Relaxed structures from a DFT study of cleavage through a sheet of Sn on Cu sites in the (100) plane of Cu (Fm-3m); 3.92 Sn per nm² or 1 per 4 primitive cells of the plane, neutral cell, cut between atomic planes 1.79 Å apart

They can include metastable forms, forms that only their symmetry keeps from distorting, and reference structures, such as a clean host or a free molecule. Many lattices were held, and may come from another functional. Learned potentials proposed many of the starting structures, and made any amorphous part.

A slab (31 Cu and 1 Sn atoms), relaxed in r2SCAN with the first 8 atoms held:
32
Lattice="5.0534 0 0 0 5.0534 0 0 0 25" pbc="T T F"
Cu 0 0 11.61
Cu 2.527 0 11.61
Cu 0 2.527 11.61
Cu 2.527 2.527 11.61
Cu 1.263 1.263 13.397
Cu 3.79 1.263 13.397
Cu 1.263 3.79 13.397
Cu 3.79 3.79 13.397
Cu 1.264 1.264 6.292
Cu 3.789 1.264 6.292
Cu 1.264 3.789 6.292
Cu 3.789 3.789 6.292
Cu 0 -0.001 8.025
Cu 2.527 0 8.02
Cu 0 2.526 8.02
Cu 2.527 2.526 8.021
Cu 1.265 1.265 9.819
Cu 3.789 1.265 9.819
Cu 1.265 3.788 9.819
Cu 3.789 3.788 9.819
Cu 0 0 15.188
Cu 2.527 0.001 15.183
Cu 0 2.526 15.183
Cu 2.527 2.526 15.186
Cu 1.258 1.259 16.972
Cu 3.796 1.259 16.972
Cu 1.26 3.795 16.967
Cu 3.794 3.795 16.967
Cu 0 2.549 18.733
Cu 2.527 2.515 18.716
Cu 2.527 5.037 18.733
Sn 0 0.025 19.269

A periodic cell of the crystal with a sheet of the guest (Cu31Sn), relaxed in r2SCAN with its height free:
{"group": "P4/mmm", "cell": {"a": 5.053, "c": 14.686}, "sites": [["Cu", "1a", 0, 0, 0], ["Cu", "1c", 0.5, 0.5, 0], ["Cu", "1d", 0.5, 0.5, 0.5], ["Cu", "2e", 0, 0.5, 0.5], ["Cu", "2f", 0, 0.5, 0], ["Cu", "2g", 0, 0, 0.2446], ["Cu", "2h", 0.5, 0.5, 0.2434], ["Cu", "4i", 0, 0.5, 0.2444], ["Cu", "8r", 0.2498, 0.2498, 0.122], ["Cu", "8r", 0.2551, 0.2551, 0.3671], ["Sn", "1b", 0, 0, 0.5]]}
